Relaxed surfaces of NbAlO3 (Cm)

Miller indices refer to the conventional cell with roughly a = 5.0 Å, b = 8.7 Å, c = 7.2 Å, beta = 103.4°. A slab's termination, or an adsorbate's site, needn't be the most stable one. Unless it was free, the lattice is the bulk crystal's, which may come from another functional.

A (001) slab (12 Al, 12 Nb and 36 O atoms), relaxed in r2SCAN with the first 24 atoms held:
60
Lattice="5.0336 0 0 0.0171 8.7283 0 0 0 29.1393" pbc="T T F"
Nb 1.68 0.011 11.974
Nb 4.206 1.462 11.974
Nb 1.714 2.962 11.969
Nb 4.206 4.375 11.974
Nb 1.698 5.827 11.974
Nb 4.239 7.326 11.969
O 0.085 0.146 13.317
O 2.4 1.483 13.289
O 0.09 2.82 13.289
O 2.61 4.51 13.317
O 4.926 5.847 13.289
O 2.615 7.184 13.289
Al 0.866 1.496 14.57
Al 3.391 5.86 14.57
O 1.682 0.077 15.537
O 4.262 1.496 15.537
O 1.686 2.914 15.531
O 4.207 4.441 15.537
O 1.754 5.86 15.537
O 4.212 7.279 15.531
Al 3.381 0.042 16.01
Al 3.385 2.952 16.01
Al 0.872 4.406 16.01
Al 0.877 7.316 16.01
O 3.497 2.783 8.224
O 3.508 5.986 8.214
O 0.868 1.457 8.421
O 0.909 4.382 8.38
O 0.881 7.311 8.43
O 3.319 0.02 8.466
Al 5.019 0.023 8.835
Al 2.552 1.579 8.835
Al 0.027 3.018 8.77
Al 0.036 5.751 8.77
Al 2.568 7.189 8.836
O 0.015 0.031 10.639
O 2.524 1.483 10.654
O 0.021 2.915 10.654
O 0.018 5.852 10.653
O 2.546 7.285 10.654
O 2.55 4.395 10.783
O 3.366 0.048 17.8
O 3.393 2.958 17.813
O 0.89 4.402 17.801
O 0.868 7.317 17.785
O 0.894 1.519 17.935
O 3.367 5.853 17.96
Nb 0.049 0.09 19.111
Nb 0.023 5.848 19.116
Nb 2.54 7.305 19.143
Nb 2.526 1.503 19.193
Nb 0.045 2.937 19.17
Nb 2.555 4.416 19.197
O 3.395 2.957 20.339
O 0.87 4.431 20.327
O 0.866 1.483 20.387
O 3.455 5.981 20.537
O 0.76 7.322 20.472
O 3.457 8.672 20.493
Al 4.261 7.345 21.468

A (010) slab (9 Al, 9 Nb and 27 O atoms), relaxed in r2SCAN:
45
Lattice="5.0422 0 0 1.7111 7.1797 0 0 0 26.3968" pbc="T T F"
O 4.393 1.375 7.14
O 2.595 3.685 7.459
Nb 2.458 7.17 7.501
Al 4.104 3.004 7.585
O 6.073 5.789 7.579
O 1.677 1.213 8.788
Al 1.722 4.522 8.77
Nb 4.999 7.164 8.754
O 5.117 3.6 8.879
O 3.294 5.894 8.905
O 4.186 1.395 10.238
O 5.948 5.944 10.195
Nb 0.846 0.051 10.298
Al 4.205 3.191 10.336
O 2.512 3.669 10.284
Nb 3.368 0.071 11.73
O 1.671 1.414 11.743
Al 1.681 3.211 11.756
O 5.025 3.679 11.805
O 3.441 5.941 11.862
Nb 0.79 0.077 13.198
O 4.178 1.271 13.198
O 2.569 3.694 13.198
Al 4.206 4.665 13.198
O 5.753 5.913 13.198
O 3.441 5.941 14.535
Al 1.681 3.211 14.641
O 5.025 3.679 14.592
Nb 3.368 0.071 14.666
O 1.671 1.414 14.654
Nb 0.846 0.051 16.099
Al 4.205 3.191 16.061
O 2.512 3.669 16.113
O 4.186 1.395 16.159
O 5.948 5.944 16.202
O 5.117 3.6 17.518
O 3.294 5.894 17.491
O 1.677 1.213 17.609
Al 1.722 4.522 17.626
Nb 4.999 7.164 17.643
Al 4.104 3.004 18.812
O 6.073 5.789 18.818
O 2.595 3.685 18.938
Nb 2.458 7.17 18.896
O 4.393 1.375 19.256

A (001) slab (6 Al, 6 Nb and 18 O atoms), relaxed in r2SCAN with the first 12 atoms held:
30
Lattice="5.0336 0 0 2.5083 4.3642 0 0 0 27.8864" pbc="T T F"
Nb 3.353 0.011 11.974
Nb 5.861 1.462 11.974
Nb 3.32 2.962 11.969
O 4.949 0.146 13.317
O 2.633 1.483 13.289
O 4.944 2.82 13.289
Al 4.168 1.496 14.57
O 3.352 0.077 15.537
O 5.805 1.496 15.537
O 3.347 2.914 15.531
Al 1.653 0.042 16.01
Al 6.682 2.952 16.01
Al 5.025 0.015 7.403
O 1.667 0.014 8.303
O 4.184 1.468 8.298
O 6.699 2.925 8.303
Al 2.505 1.47 8.84
Al 5.019 2.924 8.84
O 2.508 1.476 10.619
O 5.012 2.926 10.619
O 5.016 0.03 10.758
O 1.652 0.042 17.794
O 6.682 2.953 17.794
O 4.165 1.501 17.937
Nb 4.994 0.069 19.155
Nb 2.509 1.496 19.157
Nb 4.995 2.935 19.157
O 1.652 0.04 20.283
O 6.684 2.952 20.283
O 4.167 1.498 20.359

A (112) slab (15 Al, 15 Nb and 45 O atoms), relaxed in r2SCAN with the first 27 atoms held:
75
Lattice="5.0336 0 0 0.8741 12.4811 0 0 0 27.1949" pbc="T T F"
O 2.598 3.607 11.504
O 4.262 7.387 11.594
O 0.878 11.072 11.775
Nb 4.189 0.553 12.045
O 4.909 2.513 12.274
O 1.682 6.226 12.411
O 3.383 9.887 12.609
Al 3.381 6.47 12.818
Nb 2.571 11.876 12.854
O 2.593 1.436 13.066
Al 3.374 3.261 13.314
O 4.195 4.974 13.284
O 0.874 8.788 13.561
Al 0.86 5.28 13.655
Nb 5.063 10.652 13.721
O 0.072 0.037 14.015
O 1.737 3.817 14.105
O 3.387 7.502 14.285
Nb 2.537 9.465 14.555
O 3.257 11.425 14.784
O 4.19 2.656 14.921
O 0.858 6.317 15.119
Al 0.855 2.9 15.329
Nb 5.079 8.306 15.364
O 0.942 10.347 15.576
O 1.669 1.404 15.795
Al 1.723 12.172 15.824
O 0.656 0.552 7.404
O 2.643 5.006 7.591
O 2.557 8.661 7.717
Nb 1.842 6.76 7.967
Al 2.154 0.831 8.092
O 3.99 11.816 8.151
O 5.099 3.553 8.475
Al 3.08 10.127 8.498
Al 5.657 12.283 8.645
Nb 4.318 5.452 8.716
O 2.58 2.138 9.136
O 1.516 10.813 9.084
O 5.287 7.209 9.174
Nb 1.743 4.2 9.457
O 2.465 6.16 9.821
O 4.102 9.716 9.929
O 4.985 0.925 10.053
Nb 4.249 2.986 10.291
Al 0.75 9.957 10.409
O 5.172 4.994 10.549
Al 0.878 6.81 10.849
O 1.662 8.547 10.852
O 3.398 12.356 11.015
Nb 1.678 1.755 11.184
Al 3.332 8.799 11.223
O 3.408 5.23 16.122
Al 3.383 1.698 16.208
Nb 2.556 7.066 16.247
O 3.393 8.984 16.476
O 4.226 0.213 16.652
O 0.927 3.953 16.792
Nb 5.084 5.925 17.095
O 0.773 8.049 17.344
O 2.486 11.475 17.346
O 3.479 2.743 17.652
Nb 2.606 4.738 17.958
Al 1.675 10.002 17.985
Al 4.145 11.824 17.963
O 3.528 6.856 18.124
Al 4.082 8.696 18.239
O 5.023 10.311 18.31
Nb 5.168 3.527 18.739
O 0.891 5.362 18.906
O 2.717 9.284 19.096
O 3.025 0.493 19.228
Nb 2.433 2.262 19.567
O 3.411 3.957 19.788
O 0.738 2.532 20.331

A (011) slab (12 Al, 12 Nb and 36 O atoms), relaxed in r2SCAN with the first 23 atoms held:
60
Lattice="5.0422 0 0 1.7111 11.2904 0 0 0 25.2186" pbc="T T F"
Al 2.503 5.297 10.619
Nb 4.191 1.059 11.201
O 5.007 2.942 11.194
O 3.323 6.746 11.2
O 1.746 10.299 11.215
Al 2.504 8.455 11.355
Al 5.024 6.418 11.543
O 2.499 4.152 12.001
Nb 1.62 2.18 12.118
O 5.907 7.843 12.097
O 2.556 0.311 12.288
O 5.02 5.281 12.931
Nb 4.191 3.295 13.043
O 3.323 8.933 13.002
O 4.873 1.323 13.158
Al 5.024 8.659 13.389
O 2.556 2.371 13.985
Nb 1.67 4.421 13.971
O 2.486 6.304 13.964
O 5.845 10.108 13.97
Al 3.314 0.527 14.125
Al 2.503 9.781 14.314
O 5.02 7.514 14.771
O 5.86 5.877 7.276
O 1.813 9.412 7.362
O 3.262 2.376 7.452
Nb 5.833 7.767 7.641
Al 4.768 2.076 8.095
O 0.704 3.457 8.39
O 4.232 10.79 8.384
Nb 3.469 8.895 8.476
Al 2.389 3.112 8.725
Al 4.936 5.258 8.661
O 4.251 7.034 8.717
O 5.06 0.755 9.157
O 3.306 4.556 9.235
Nb 5.898 10.065 9.326
O 1.749 8.185 9.563
O 2.486 1.953 10.134
O 5.847 5.547 10.248
Nb 3.396 11.218 10.249
O 4.082 9.26 10.399
Nb 4.146 5.551 14.882
O 3.363 11.22 14.9
O 5.019 3.642 15.009
O 4.081 1.101 15.703
O 2.608 8.644 15.719
Nb 1.695 6.661 15.842
O 2.355 4.528 15.978
Al 0.705 0.687 16.276
Al 3.28 2.502 16.471
O 1.588 2.175 16.744
Al 0.657 3.805 16.761
O 5.123 5.709 16.772
Nb 4.286 7.735 16.768
O 2.13 10.749 17.46
O 4.329 3.193 17.596
Nb 1.529 8.954 17.649
O 2.49 7.231 17.737
O 4.901 8.546 18.434
